Relaxed structures: amorphous SiO2/HfO2 with an oxide layer of 50% Al and 50% Mo

Each slab has the added oxide between SiO2 below and HfO2 above. Learned potentials melted, quenched and relaxed it. DFT then relaxed only its middle, for up to 12 steps.

A slab (Al4Hf24Mo4O114Si24), relaxed in r2SCAN:
170
Lattice="10.5 0 0 0 10.5 0 0 0 29" pbc="T T F"
O 5.545 3.432 5.131
O 0.218 3.483 5.127
O 7.656 1.917 5.2
O 2.867 2.865 5.165
O 0.972 0.906 5.263
O 0.403 8.743 5.32
O 8.999 10.304 5.32
O 10.279 6.094 5.437
O 8.203 4.44 5.536
Si 1.363 2.436 5.654
Si 7.058 3.302 5.748
O 2.228 7.192 5.85
Si 0.024 10.211 5.841
Si 9.795 4.607 5.887
Si 4.264 2.882 6.011
Si 7.805 0.562 6.065
Si 0.621 7.326 6.06
O 6.435 10.212 6.061
O 4.045 9.175 6.31
O 4.459 1.349 6.54
Si 5.028 10.358 6.843
Si 3.308 7.849 6.859
O 4.31 6.599 7.148
O 1.403 2.57 7.275
O 6.815 3.069 7.319
O 4.238 3.925 7.268
O 10.083 4.404 7.499
O 0.079 10.281 7.479
O 8.265 0.832 7.61
O 0.199 7.421 7.645
O 2.075 5.135 7.68
Si 3.682 5.298 7.902
Si 1.043 3.939 8.075
O 2.537 8.238 8.247
O 5.268 10.115 8.422
Si 9.358 0.05 8.531
O 8.681 9.111 8.821
Si 7.124 3.163 8.927
Si 1.115 7.812 8.927
O 6.459 4.638 9.277
O 6.393 1.815 9.489
O 3.689 5.44 9.538
O 1.185 3.572 9.623
O 8.541 3.181 9.687
Si 5.801 0.338 9.765
O 7.788 6.964 9.791
O 0.768 9.088 9.85
O 9.784 0.7 9.927
O 0.949 6.584 9.981
Si 7.895 8.561 10.105
Si 6.746 5.853 10.314
O 1.777 0.981 10.449
O 6.727 9.664 10.408
O 5.494 6.868 10.513
Si 0.563 10.457 10.647
O 4.652 0.699 10.85
Si 1.583 2.563 10.835
Si 4.068 6.242 10.901
Al 9.361 3.51 11.18
O 9.597 5.225 11.319
O 3.073 2.878 11.385
Si 0.417 6.079 11.432
O 8.739 8.577 11.464
O 3.165 7.379 11.595
Si 4.271 1.903 11.84
O 0.304 2.688 11.773
O 6.913 5.089 11.764
O 4.338 5.229 12.185
O 0.238 10.089 12.19
O 5.487 2.858 12.309
O 1.54 5.343 12.343
O 0.311 7.426 12.486
Si 9.849 8.78 12.584
O 8.479 2.973 12.728
Si 5.697 4.45 12.656
O 3.739 1.026 13.142
Hf 2.372 6.833 13.346
O 2.29 8.951 13.818
O 9.165 8.912 13.997
O 5.998 4.634 14.226
Mo 3.441 10.198 14.337
Mo 8.807 2.982 14.448
O 3.695 6.444 14.773
O 4.882 9.376 14.805
O 10.117 1.922 15.023
O 9.337 4.586 15.045
O 7.371 2.302 15.19
O 6.531 7.431 15.25
Al 8.065 8.368 15.18
O 1.245 6.334 15.419
O 3.072 0.632 15.764
Hf 5.544 5.737 15.846
O 7.229 9.821 15.877
Al 10.122 5.883 16.013
O 8.957 7.163 16.09
Al 5.784 8.673 16.41
O 2.506 8.588 16.541
Mo 2.759 6.847 16.602
O 1.604 3.073 16.697
O 3.834 4.962 16.847
Hf 7.071 1.054 16.889
O 4.59 7.325 16.924
O 0.979 0.26 16.971
Mo 0.337 1.864 17
O 8.857 1.969 17.361
O 5.603 2.21 17.416
O 6.602 5.402 17.566
O 4.969 9.794 17.588
O 9.896 5.487 17.741
Hf 3.062 10.342 17.786
O 6.866 8.262 17.864
Hf 3.219 3.568 18.125
O 1.894 6.436 18.083
O 9.582 8.822 18.051
Hf 8.554 7.178 18.183
O 3.409 1.631 18.566
O 0.338 2.061 18.738
O 7.199 0.746 18.927
O 2.096 9.38 19.147
Hf 5.484 1.817 19.434
O 1.975 4.145 19.417
Hf 8.836 2.006 19.486
Hf 0.415 5.244 19.511
Hf 6.268 5.168 19.543
Hf 5.76 8.642 19.523
Hf 0.246 9.08 19.575
O 7.135 3.281 19.652
O 4.615 3.76 19.73
O 7.38 6.824 19.838
O 4.731 7.072 19.941
O 10.072 7.125 19.951
O 9.648 0.187 20.087
O 9.649 3.805 20.063
O 4.798 10.462 20.06
O 0.57 1.868 21.675
O 5.819 1.867 21.673
O 0.572 5.368 21.676
O 5.822 5.369 21.675
O 0.571 8.867 21.675
O 5.822 8.867 21.676
O 3.293 1.865 21.869
O 8.543 1.865 21.869
O 3.292 5.364 21.87
O 8.544 5.364 21.871
O 3.293 8.863 21.871
O 8.543 8.864 21.87
Hf 4.406 0.115 22.158
Hf 9.657 0.115 22.157
Hf 4.407 3.614 22.158
Hf 9.658 3.614 22.159
Hf 4.408 7.114 22.16
Hf 9.657 7.115 22.159
Hf 1.821 1.863 23.259
Hf 7.07 1.863 23.259
Hf 1.821 5.363 23.261
Hf 7.072 5.363 23.26
Hf 1.821 8.861 23.26
Hf 7.071 8.862 23.259
O 0.525 0.117 23.632
O 5.774 0.118 23.631
O 0.525 3.617 23.633
O 5.775 3.617 23.631
O 0.524 7.118 23.635
O 5.774 7.117 23.634
O 2.966 0.113 23.681
O 8.216 0.113 23.681
O 2.967 3.613 23.684
O 8.217 3.613 23.683
O 2.966 7.111 23.683
O 8.216 7.112 23.682

A slab (Al4Hf24Mo4O114Si24), relaxed in r2SCAN:
170
Lattice="10.5 0 0 0 10.5 0 0 0 30" pbc="T T F"
O 1.528 5.65 5.417
O 10.086 7.745 5.516
O 2.357 2.89 5.619
O 7.409 8.107 5.605
O 4.692 8.739 5.558
O 2.846 0.21 5.666
O 0.362 1.265 5.692
O 3.949 4.829 6.042
O 2.122 8.178 6.037
Si 0.961 7.053 6.099
O 8.904 10.155 6.086
Si 1.901 1.433 6.18
Si 2.369 4.428 6.172
Si 8.849 8.543 6.238
O 8.444 2.309 6.318
O 6.804 4.389 6.331
Si 3.306 9.261 6.264
Si 5.981 8.136 6.368
Si 9.491 1.085 6.538
Si 5.364 5.053 6.812
O 5.612 6.641 6.852
Si 8.04 3.655 7.141
O 9.398 4.539 7.393
O 1.598 4.3 7.628
O 0.579 6.617 7.616
O 6.166 9.104 7.676
O 1.927 1.31 7.813
O 8.875 8.168 7.812
O 3.611 9.394 7.864
O 9.86 1.13 8.125
Si 0.256 5.11 8.131
O 5.057 4.369 8.243
O 7.438 3.297 8.618
Si 4.966 9.235 8.755
Si 0.757 1.27 8.93
Si 6.099 3.801 9.344
Si 8.795 8.371 9.415
O 0.108 5.159 9.72
O 4.84 7.865 9.652
O 8.226 9.827 9.77
O 5.103 10.438 9.827
O 0.891 2.57 9.887
O 0.825 0.069 10.02
O 10.261 8.101 10.049
O 7.833 7.256 10.127
O 5.197 2.776 10.173
O 6.498 5.036 10.296
O 2.375 7.77 10.447
O 7.724 1.818 10.879
Si 3.895 7.781 10.967
Si 7.995 0.291 11.094
Si 7.506 6.005 11.07
Si 0.924 7.888 11.137
Si 10.395 5.213 11.317
Si 1.379 2.722 11.427
O 2.932 3.104 11.503
Si 5.207 10.348 11.467
Si 0.428 0.044 11.617
Si 4.495 2.742 11.604
O 8.822 5.276 11.623
O 4.08 6.39 11.803
O 0.614 6.52 11.943
O 4.268 9.072 11.9
O 6.734 10.072 11.901
O 9.364 0.047 11.969
O 0.518 3.928 12.059
O 4.659 1.226 12.159
O 1.009 9.139 12.17
O 1.131 1.356 12.27
O 6.629 6.289 12.434
O 5.094 3.964 12.538
Si 5.186 5.574 12.615
O 4.941 5.838 14.28
O 7.059 3.982 14.954
O 10.282 8.643 14.952
O 10.006 2.88 15.618
Mo 6.07 5.311 15.581
O 2.456 6.351 15.805
Al 8.242 3.109 16.011
O 7.167 6.616 16.077
O 7.66 1.577 16.428
O 2.223 1.412 16.481
O 10.233 0.366 16.559
O 10.175 6.547 16.596
Mo 10.245 8.99 16.581
Mo 0.545 1.989 16.771
Mo 1.343 5.829 16.945
O 5.155 4.874 16.988
O 1.454 4.009 17.154
O 8.355 4.447 17.208
O 4.962 2.255 17.285
Al 8.513 6.397 17.27
O 1.357 8.784 17.331
O 8.626 8.468 17.367
Al 6.427 1.159 17.536
O 5.008 10.372 17.454
Al 3.611 1.109 17.6
O 0.175 2.232 18.523
O 1.828 6.335 18.553
O 6.895 2.501 18.849
Hf 4.977 3.561 18.849
O 3.08 2.405 18.883
O 6.961 0.042 19.027
O 8.309 6.309 18.994
O 3.057 10.494 19.026
O 10.287 7.867 19.25
Hf 5.011 9.376 19.222
Hf 8.307 4.081 19.271
O 10.282 4.724 19.337
O 10.23 10.255 19.291
Hf 1.605 3.865 19.439
O 3.461 4.772 19.472
O 6.422 4.816 19.519
O 3.559 8.041 19.579
O 6.471 8.084 19.601
Hf 8.52 8.94 19.561
Hf 1.51 8.957 19.55
Hf 6.883 1.343 20.628
O 5.012 2.377 20.605
O 8.67 2.439 20.595
Hf 10.185 6.415 20.648
Hf 10.265 1.181 20.677
Hf 3.209 1.273 20.678
Hf 3.157 6.388 20.689
Hf 6.878 6.426 20.696
O 1.447 2.408 20.85
O 1.459 7.612 21.024
O 4.982 10.37 21.011
O 1.51 5.108 21.14
O 8.572 7.715 21.137
O 1.564 10.373 21.141
O 8.483 5.099 21.189
O 8.458 10.432 21.151
O 5 5.873 21.274
O 3.253 1.093 22.816
O 6.755 1.095 22.815
O 10.252 1.094 22.814
O 3.254 6.343 22.81
O 6.754 6.345 22.813
O 10.255 6.342 22.813
O 3.256 3.816 23.01
O 6.756 3.818 23.008
O 10.258 3.817 23.009
O 3.256 9.066 23.011
O 6.756 9.068 23.009
O 10.26 9.068 23.011
Hf 1.507 4.931 23.297
Hf 5.006 4.932 23.296
Hf 8.507 4.931 23.295
Hf 1.509 10.181 23.3
Hf 5.006 10.182 23.3
Hf 8.508 10.181 23.298
Hf 3.256 2.346 24.4
Hf 6.757 2.346 24.398
Hf 10.257 2.345 24.398
Hf 3.256 7.594 24.397
Hf 6.755 7.595 24.397
Hf 10.258 7.595 24.397
O 8.507 1.049 24.77
O 1.504 1.053 24.77
O 5.006 1.053 24.77
O 1.507 3.494 24.827
O 5.007 3.493 24.824
O 8.507 3.491 24.821
O 1.508 6.303 24.767
O 5.005 6.302 24.767
O 8.505 6.299 24.767
O 1.507 8.743 24.829
O 5.006 8.743 24.826
O 8.507 8.739 24.821

A slab (Al4Hf24Mo4O114Si24), relaxed in r2SCAN:
170
Lattice="10.5 0 0 0 10.5 0 0 0 30" pbc="T T F"
O 2.196 9.582 5.32
O 3.457 1.497 5.459
O 4.907 9.695 5.478
O 2.229 6.995 5.605
O 3.56 4.339 5.702
O 10.252 8.343 5.835
Si 3.481 10.419 5.89
Si 1.383 8.343 6.038
O 7.583 8.795 6.09
Si 3.714 2.834 6.389
Si 2.72 5.62 6.369
O 10.402 2.577 6.6
Si 6.082 9.27 6.555
O 9.355 0.16 6.675
O 1.267 4.969 6.689
Si 9.071 9.065 6.746
O 5.261 2.635 6.909
O 6.335 0.138 7.37
Si 0.986 3.529 7.363
O 5.471 8.047 7.418
Si 9.438 1.567 7.456
O 2.467 2.821 7.486
O 3.37 10.364 7.53
O 7.912 2.169 7.608
O 3.667 6.087 7.615
O 1.453 8.596 7.644
Si 6.341 1.71 7.725
O 9.073 8.654 8.334
Si 4.519 7.212 8.427
Si 2.511 9.425 8.548
O 0.241 3.894 8.737
O 10.253 1.353 8.85
O 9.43 6.233 9.075
O 3.45 8.221 9.138
O 5.91 1.708 9.267
O 5.358 6.4 9.518
Si 8.973 7.676 9.602
Si 0.016 5.208 9.681
O 2.094 10.432 9.685
O 1.31 6.178 10.056
O 7.49 7.728 10.214
O 8.148 0.846 10.471
Si 9.748 1.169 10.455
Si 6.593 1.381 10.695
Si 6.329 6.745 10.748
O 10 7.954 10.837
O 9.936 4.872 11.151
Si 0.949 7.32 11.176
Si 1.76 10.18 11.248
O 0.182 0.095 11.25
O 6.951 5.402 11.342
O 6.574 2.837 11.367
O 1.919 8.559 11.449
O 9.966 2.426 11.466
O 5.7 0.412 11.585
O 5.468 7.481 11.886
O 2.802 0.377 12.228
Si 9.673 3.765 12.286
Si 6.777 4.101 12.291
O 1.048 6.534 12.63
Al 4.466 0.233 12.771
O 8.228 3.881 12.976
O 2.776 4.348 13.034
O 5.638 4.286 13.389
Si 4.997 7.751 13.388
O 0.074 4.088 13.624
O 3.523 7.009 13.618
O 4.813 9.275 13.649
Mo 2.242 5.75 13.76
O 4.594 1.286 14.279
O 5.911 6.877 14.448
O 8.456 1.139 14.728
O 9.054 6.15 14.697
Al 5.481 5.135 14.846
Si 10.127 4.976 14.932
O 1.12 5.703 15.234
O 7.655 9.039 15.486
O 3.852 5.14 15.566
O 2.468 10.232 15.634
Mo 3.663 1.131 15.787
O 2.689 2.502 15.82
Hf 7.619 6.973 15.779
O 10.438 9.958 15.923
Mo 8.681 10.472 15.914
O 6.798 4.906 16.005
O 9.851 4.158 16.283
O 4.498 8.846 16.338
Si 1.349 9.77 16.757
Si 3.497 5.013 17.165
O 1.493 8.259 17.218
O 4.64 1.204 17.305
O 5.976 6.793 17.321
O 8.578 7.323 17.392
O 8.458 0.739 17.494
O 2.058 4.418 17.546
Al 0.341 4.447 17.65
Al 6.496 4.498 17.698
Mo 4.821 8.068 17.784
O 1.506 0.431 17.902
O 4.736 4.252 17.924
O 3.417 6.501 17.874
O 6.858 2.827 18.284
O 5.967 9.209 18.586
O 10.434 5.772 18.775
O 10.444 3.208 18.888
O 7.472 5.146 19.03
Hf 1.707 7.26 19.03
O 3.352 8.557 19.061
Hf 5.227 1.978 19.238
Hf 8.486 2.058 19.29
Hf 8.806 7.09 19.296
O 10.445 8.328 19.256
Hf 1.427 1.762 19.397
O 3.256 2.619 19.381
O 10.012 0.829 19.822
O 7.154 0.886 20.057
O 6.956 7.371 20.118
O 4.787 0.348 20.279
O 1.871 5.589 20.335
Hf 6.637 9.433 20.547
Hf 3.423 4.292 20.682
Hf 10.403 4.54 20.664
O 4.828 5.683 20.689
Hf 0.014 9.658 20.72
O 1.801 0.37 20.766
Hf 3.388 9.589 20.758
Hf 6.763 5.497 20.866
O 5.201 3.111 21.018
O 8.797 3.175 21.007
O 8.964 5.911 21.036
O 8.64 8.882 21.027
O 1.667 8.297 21.081
O 1.486 3.156 21.164
O 5.03 8.474 21.275
O 3.377 4.34 22.803
O 6.88 4.342 22.802
O 10.378 4.342 22.801
O 3.374 9.589 22.783
O 6.877 9.589 22.785
O 10.378 9.59 22.784
O 3.382 1.816 22.992
O 6.881 1.818 22.994
O 10.38 1.819 22.992
O 3.379 7.064 22.986
O 6.879 7.063 22.985
O 10.378 7.063 22.984
Hf 1.631 2.933 23.288
Hf 5.13 2.932 23.289
Hf 8.63 2.934 23.288
Hf 1.629 8.181 23.268
Hf 5.13 8.18 23.268
Hf 8.63 8.179 23.268
Hf 3.38 0.342 24.371
Hf 6.881 0.344 24.372
Hf 10.38 0.344 24.371
Hf 3.379 5.601 24.382
Hf 6.878 5.6 24.382
Hf 10.379 5.6 24.381
O 1.63 9.555 24.736
O 5.128 9.555 24.735
O 8.632 9.553 24.736
O 1.63 1.494 24.808
O 5.132 1.493 24.81
O 8.63 1.492 24.81
O 1.627 4.308 24.757
O 5.129 4.308 24.756
O 8.628 4.308 24.757
O 1.628 6.75 24.801
O 8.629 6.749 24.803
O 5.129 6.75 24.803

A slab (Al4Hf24Mo4O114Si24), relaxed in r2SCAN:
170
Lattice="10.5 0 0 0 10.5 0 0 0 30" pbc="T T F"
O 2.8 1.732 5.384
O 3.78 4.45 5.477
O 2.109 9.531 5.617
O 5.702 6.305 5.732
O 2.849 6.98 5.809
Si 4.111 5.93 6.128
Si 3.501 2.99 6.167
O 8.087 7.658 6.203
Si 2.239 0.499 6.315
O 0.204 7.961 6.515
Si 1.842 8.138 6.458
O 8.111 5.045 6.605
Si 7.133 6.383 6.605
O 0.777 1.049 6.742
O 4.866 2.257 6.657
O 9.102 10.183 6.72
O 8.94 2.442 7.03
Si 9.228 8.556 6.972
Si 9.775 1.052 7.329
O 2.535 3.349 7.431
O 3.264 0.193 7.596
Si 8.142 3.76 7.63
O 4.159 5.885 7.752
O 6.579 3.515 7.908
O 2.259 8.384 8.027
Si 5.511 2.351 8.131
O 6.653 6.576 8.147
O 4.837 8.443 8.161
Si 3.508 9.333 8.49
Si 5.133 6.892 8.595
O 8.918 8.432 8.563
O 6.283 1.079 8.777
O 9.939 0.973 8.949
Si 2.794 3.078 9
O 8.663 4.085 9.141
O 4.367 2.756 9.2
O 1.879 1.824 9.489
O 2.354 4.302 10.004
O 3.591 9.907 10.007
Si 0.444 1.464 10.117
Si 8.614 8.438 10.113
Si 6.987 0.723 10.224
O 4.785 6.869 10.17
O 7.883 9.878 10.305
Si 8.799 3.327 10.556
O 7.848 7.088 10.585
O 7.774 2.069 10.693
O 10.301 2.788 10.776
O 10.022 8.433 10.904
O 5.811 0.339 11.234
Si 4.241 0.104 11.333
O 0.511 0.342 11.257
O 6.188 5.216 11.503
O 8.642 4.551 11.58
Si 2.241 4.654 11.591
Si 7.68 5.85 11.649
Si 4.948 6.267 11.689
O 3.686 1.574 11.78
O 0.888 5.525 12.024
O 3.55 5.499 12.019
Si 0.101 9.463 11.986
O 2.04 3.332 12.527
O 1.439 8.845 12.635
O 3.931 9.623 12.57
O 5.447 7.266 12.855
Si 2.873 2.064 13.099
O 8.027 6.444 13.096
O 9.483 9.604 13.161
Si 2.584 9.651 13.452
O 2.112 0.72 13.611
Mo 0.121 5.627 13.739
Al 6.771 7.232 14.022
O 9.702 4.186 14.212
O 10.095 7.286 14.328
O 8.13 1.833 14.367
O 3.676 2.645 14.412
Si 9.382 8.771 14.559
O 1.467 5.426 14.687
O 4.041 5.498 14.901
O 7.792 8.543 14.948
O 2.789 9 14.873
O 0.412 1.943 15.24
Mo 9.203 2.557 15.441
O 6.554 6.413 15.527
Mo 3.809 4.035 15.705
O 10.228 9.485 15.694
Al 0.383 0.469 16.28
O 8.411 3.826 16.426
O 5.198 8.808 16.509
O 5.383 3.829 16.59
Hf 3.276 9.007 16.743
O 9.266 1.189 16.906
O 2.518 4.289 16.888
Hf 6.915 5.135 16.959
O 1.962 0.226 17.055
Hf 6.952 8.17 17.052
O 5.63 0.861 17.316
O 2.505 7.324 17.3
O 8.467 6.702 17.401
O 5.956 6.616 18.065
Hf 2.171 5.902 18.616
O 7.445 9.403 18.608
O 0.358 4.752 18.672
O 3.862 9.967 18.724
O 0.384 1.978 18.798
O 3.805 1.975 18.792
O 7.647 4.646 18.837
O 0.177 10.003 18.842
O 3.978 4.898 18.896
Hf 9.095 0.881 19.001
Mo 5.414 1.021 18.966
O 7.205 1.734 19.005
Hf 1.992 0.766 19.085
Hf 9.297 6.057 19.106
O 0.636 7.138 19.417
Al 5.138 6.258 19.603
O 3.483 7.12 19.798
Hf 0.389 3.471 20.278
Hf 3.769 3.536 20.328
O 8.773 7.666 20.268
O 5.514 2.452 20.444
Hf 7.36 3.434 20.356
O 5.846 7.784 20.408
Hf 0.05 8.757 20.355
Hf 4.085 8.852 20.39
Al 7.359 8.855 20.413
O 9.105 2.352 20.462
O 2.107 2.283 20.561
O 5.697 10.284 20.598
O 2.062 4.858 20.72
O 2.076 9.892 20.691
O 8.906 10.128 20.748
O 9.181 4.872 20.816
O 5.623 4.984 20.8
O 7.344 3.75 22.423
O 0.344 3.752 22.424
O 3.844 3.751 22.421
O 0.343 9.001 22.421
O 3.845 8.999 22.422
O 7.344 9 22.422
O 0.344 1.028 22.618
O 3.844 1.027 22.617
O 7.345 1.028 22.619
O 0.345 6.279 22.615
O 3.844 6.278 22.619
O 7.346 6.277 22.619
Hf 2.094 5.165 22.906
Hf 5.594 5.165 22.906
Hf 9.095 5.165 22.906
Hf 2.093 10.415 22.903
Hf 5.594 10.414 22.906
Hf 9.093 10.416 22.906
Hf 0.345 2.501 24.007
Hf 3.845 2.501 24.005
Hf 7.344 2.502 24.007
Hf 0.345 7.75 24.004
Hf 7.346 7.75 24.006
Hf 3.845 7.751 24.006
O 2.094 1.354 24.429
O 5.594 1.355 24.43
O 9.095 1.356 24.431
O 2.097 3.795 24.378
O 5.59 3.795 24.379
O 9.091 3.797 24.381
O 2.093 6.605 24.431
O 5.595 6.605 24.431
O 9.097 6.604 24.431
O 2.093 9.045 24.377
O 5.594 9.045 24.379
O 9.093 9.045 24.379

A slab (Al4Hf24Mo4O114Si24), relaxed in r2SCAN:
170
Lattice="10.5 0 0 0 10.5 0 0 0 30" pbc="T T F"
O 2.996 5.014 5.202
O 5.246 6.572 5.543
O 5.366 3.873 5.603
Si 4.455 5.193 5.905
O 7.318 8.254 6.138
O 0.257 4.085 6.167
O 7.016 1.911 6.342
Si 1.819 4.564 6.27
O 10.146 8.079 6.492
Si 5.887 7.631 6.628
O 3.101 0.407 6.724
O 2.465 3.141 6.791
Si 5.922 2.995 6.863
O 1.563 6.036 6.933
O 4.772 8.794 6.881
Si 8.675 8.676 6.976
O 8.685 10.321 7.024
O 2.119 8.527 7.31
Si 8.118 1.306 7.376
Si 0.922 7.451 7.372
Si 3.167 1.871 7.471
O 9.255 2.443 7.487
Si 3.418 9.474 7.457
O 4.739 2.2 7.62
Si 10.026 3.853 7.62
O 4.248 5.209 7.563
O 6.521 4.073 7.954
O 9.201 5.213 8.021
O 6.17 6.789 8.001
O 8.483 7.932 8.401
Si 5.619 5.339 8.474
O 7.323 1.287 8.791
O 0.644 3.569 8.774
O 2.486 1.594 8.927
Si 9.276 6.598 8.92
O 0.328 7.123 8.866
O 3.622 9.763 9.059
O 9.516 0.627 9.789
Si 2.786 0.344 9.916
O 5.09 5.268 9.941
Si 8.368 1.757 10.033
O 9.223 3.146 10.318
Si 0.363 3.469 10.382
O 8.589 6.05 10.364
O 1.404 10.093 10.356
Si 10.368 10.238 10.815
O 9.594 8.802 11.008
O 0.908 4.884 11.076
O 3.691 0.757 11.179
O 1.127 2.365 11.267
O 7.463 1.719 11.353
Si 4.907 4.772 11.446
O 4.699 3.187 11.572
Si 7.808 5.954 11.832
O 6.36 5.214 12.029
O 3.508 5.453 11.951
Si 1.906 5.497 12.204
O 7.554 7.503 12.18
O 10.238 0.361 12.286
Si 4.252 1.803 12.289
Si 8.588 8.701 12.293
O 1.523 7.126 12.36
O 7.548 9.894 12.473
Si 7.133 0.916 12.688
O 5.589 1.206 13.001
Hf 1.156 1.513 13.105
O 8.656 5.416 13.112
O 1.903 9.761 13.343
O 3.072 1.998 13.356
Mo 1.016 8.323 13.644
O 9.667 8.488 13.573
O 1.615 4.948 13.68
O 8.111 1.317 13.957
O 0.069 2.894 13.964
O 5.57 9.557 14.571
Si 0.642 4.187 14.738
Si 8.434 5.394 14.761
O 0.3 0.529 15.015
O 7.479 4.176 15.193
O 1.479 7.777 15.206
O 9.966 5.141 15.276
Mo 9.12 0.778 15.392
O 8.005 6.798 15.474
O 6.363 1.389 15.933
O 1.524 3.748 16.005
Mo 5.321 10.39 16.013
O 3.664 0.661 16.139
O 8.656 9.788 16.176
Al 7.234 2.918 16.336
O 8.915 2.124 16.54
O 3.338 6.257 16.462
O 3.838 8.785 16.519
Hf 7.553 7.874 17.085
Mo 2.612 7.798 17.202
O 6.236 9.448 17.273
O 3.826 3.054 17.413
Hf 2.583 4.652 17.367
Al 3.056 1.491 17.54
O 1.266 9.021 17.588
O 1.223 6.373 17.793
O 6.235 6.678 17.785
O 6.64 3.315 17.873
O 1.429 1.465 18.18
O 8.947 7.988 18.577
O 3.414 7.659 18.942
O 4.112 1.123 18.981
O 1.382 4.213 19.017
Hf 10.412 9.507 19.046
Hf 5.248 3.001 19.135
O 3.941 4.758 19.113
O 9.39 4.215 19.212
O 9.432 0.819 19.268
Hf 0.196 2.492 19.369
Hf 0.09 5.973 19.415
Hf 5.334 6.493 19.54
O 6.242 4.756 20.12
O 0.499 7.887 20.071
O 7.022 2.179 20.349
O 1.507 10.015 20.278
O 6.582 7.695 20.36
Hf 2.978 0.831 20.642
Hf 7.983 4.048 20.639
Hf 2.704 4.342 20.697
Al 8.346 0.969 20.788
O 1.6 2.466 20.792
Hf 2.445 7.981 20.754
O 1.45 5.923 20.9
Al 8.198 7.877 20.886
O 9.002 6.198 20.974
O 8.898 9.592 21.005
O 4.133 2.731 21.084
O 9.382 2.486 21.17
O 3.952 6.271 21.17
O 3.852 9.553 21.176
O 2.83 0.875 22.776
O 8.081 0.875 22.765
O 2.831 4.354 22.774
O 8.082 4.353 22.767
O 2.844 7.864 22.771
O 8.095 7.864 22.762
O 0.111 0.866 22.972
O 5.359 0.866 22.971
O 0.112 4.359 22.972
O 5.36 4.359 22.971
O 0.122 7.862 22.962
O 5.37 7.863 22.959
Hf 9.508 6.11 23.248
Hf 9.507 9.613 23.247
Hf 4.243 2.613 23.262
Hf 9.495 2.612 23.255
Hf 4.255 6.112 23.253
Hf 4.255 9.613 23.255
Hf 6.845 7.862 24.347
Hf 1.585 0.863 24.363
Hf 6.838 0.864 24.354
Hf 1.587 4.359 24.362
Hf 6.838 4.359 24.355
Hf 1.593 7.861 24.355
O 2.881 2.615 24.744
O 8.132 2.614 24.734
O 2.889 6.111 24.726
O 8.139 6.111 24.717
O 2.889 9.615 24.727
O 8.14 9.616 24.716
O 0.437 2.612 24.785
O 5.69 2.614 24.783
O 0.448 6.115 24.779
O 5.7 6.117 24.775
O 0.447 9.609 24.778
O 5.701 9.61 24.777
